Relaxed point defects in LuTaO4 (I41/a)

Each is one defect in a periodic cell, named by the atoms that it adds and removes. Nearby atoms may have rearranged, and its site needn't be the most stable one. Unless it was free, the lattice is the bulk crystal's, which may come from another functional.

Zr in place of one Lu atom (Lu9O40Ta10Zr, charge -1), loosely relaxed in r2SCAN:
60
Lattice="7.701 2.567 -5.3973 -2.567 7.701 -5.3973 7.701 2.567 5.3973" pbc="T T T"
O 6.212 10.388 -7.85
O 4.22 7.59 -7.738
Ta 5.179 8.998 -6.948
Lu 7.64 6.526 -6.785
O 3.872 9.818 -5.856
O 6.401 8.162 -5.802
O 8.996 10.038 -5.667
O 1.281 7.868 -5.615
O 6.346 5.459 -5.105
O -1.506 7.208 -5.121
O 11.514 10.51 -5.119
O 3.834 7.296 -4.974
O 8.903 7.456 -5.033
O 1.232 5.497 -4.923
Zr 7.936 3.834 -4.124
Ta 10.298 6.561 -4.132
Ta 10.283 11.519 -4.077
Lu 2.504 3.894 -4.009
Ta 5.116 6.364 -3.996
Ta 0.017 6.718 -4.043
Lu 2.614 8.961 -4.023
Lu 7.686 9.086 -4.013
O 6.251 2.447 -3.083
O 4.248 4.987 -3.053
O -1.005 5.311 -3.078
O 9.333 5.285 -3.104
O 6.205 7.636 -3.088
O 11.278 7.692 -3.03
O 9.397 10.249 -3.041
O 1.19 7.676 -2.831
O 6.835 5.006 -2.441
O 3.687 7.539 -2.365
O 13.82 7.69 -2.371
O 12.009 5.126 -2.265
O 8.678 7.792 -2.331
O 6.783 10.324 -2.281
O 3.505 2.498 -2.202
O 1.676 5.109 -2.233
Ta 7.71 6.412 -1.486
Lu 5.147 3.77 -1.373
Lu 5.156 8.94 -1.412
Lu 10.326 3.946 -1.337
Ta 2.542 6.473 -1.293
Ta 12.872 6.476 -1.276
Lu 10.269 8.963 -1.298
Ta 2.538 1.284 -1.084
O 6.337 7.189 -0.484
O 1.053 2.291 -0.411
O 8.976 5.528 -0.417
O 3.761 5.336 -0.295
O 14.147 5.47 -0.322
O 11.497 7.354 -0.343
O 3.767 2.769 0.379
O 9.034 3.015 0.361
O 6.357 4.676 0.359
O 11.546 4.852 0.437
Lu 5.195 6.421 1.317
Ta 7.718 3.876 1.376
O 6.831 2.479 2.292
O 8.583 5.259 2.292

Zr in place of one Lu atom (Lu9O40Ta10Zr, atomic moments summing to 0.8 μB), loosely relaxed in r2SCAN:
60
Lattice="7.701 2.567 -5.3973 -2.567 7.701 -5.3973 7.701 2.567 5.3973" pbc="T T T"
O 4.165 7.669 -7.773
O 6.078 10.359 -7.741
Ta 5.138 8.986 -6.831
Lu 7.677 6.436 -6.735
O 6.41 8.09 -5.77
O 1.285 7.988 -5.725
O 9.03 10.007 -5.72
O 8.965 7.409 -5.075
O 11.578 10.552 -5.082
O 1.301 5.47 -5.025
O 6.431 5.475 -5.005
O -1.277 7.346 -4.998
O 3.847 7.374 -5.03
O 6.466 10.673 -5.008
Ta 10.273 6.465 -4.085
Ta 10.287 11.505 -4.078
Lu 2.567 3.856 -4.045
Zr 7.718 3.85 -4.048
Ta 0.053 6.44 -4.015
Ta 5.099 6.396 -4.031
Lu 2.589 8.986 -4.045
Lu 7.689 9.008 -4.046
O 6.123 2.522 -3.09
O 9.324 5.165 -3.098
O 9.314 10.269 -3.054
O 4.195 5.087 -3.024
O -0.993 5.181 -3.035
O 6.162 7.628 -3.033
O 0.975 7.75 -3.02
O 11.248 7.691 -3.05
O 1.584 5.198 -2.352
O 3.583 7.631 -2.358
O 8.697 7.725 -2.375
O 3.504 2.554 -2.334
O 6.804 5.014 -2.336
O 11.939 5.139 -2.323
O 13.801 7.663 -2.31
O 6.764 10.291 -2.308
Lu 5.148 3.806 -1.355
Lu 10.278 3.895 -1.356
Ta 7.715 6.414 -1.435
Ta 2.58 1.298 -1.283
Ta 2.579 6.422 -1.316
Ta 12.851 6.401 -1.271
Lu 5.18 8.96 -1.337
Lu 10.279 8.982 -1.346
O 1.208 2.211 -0.35
O 6.417 2.187 -0.404
O 9.01 5.519 -0.404
O 14.228 5.482 -0.35
O 6.432 7.297 -0.379
O 3.814 5.386 -0.319
O 11.575 7.423 -0.32
O 3.802 2.823 0.33
O 11.633 4.884 0.332
O 6.389 4.728 0.393
Ta 7.712 3.85 1.397
Lu 5.165 6.389 1.352
O 6.805 2.486 2.329
O 8.632 5.204 2.336
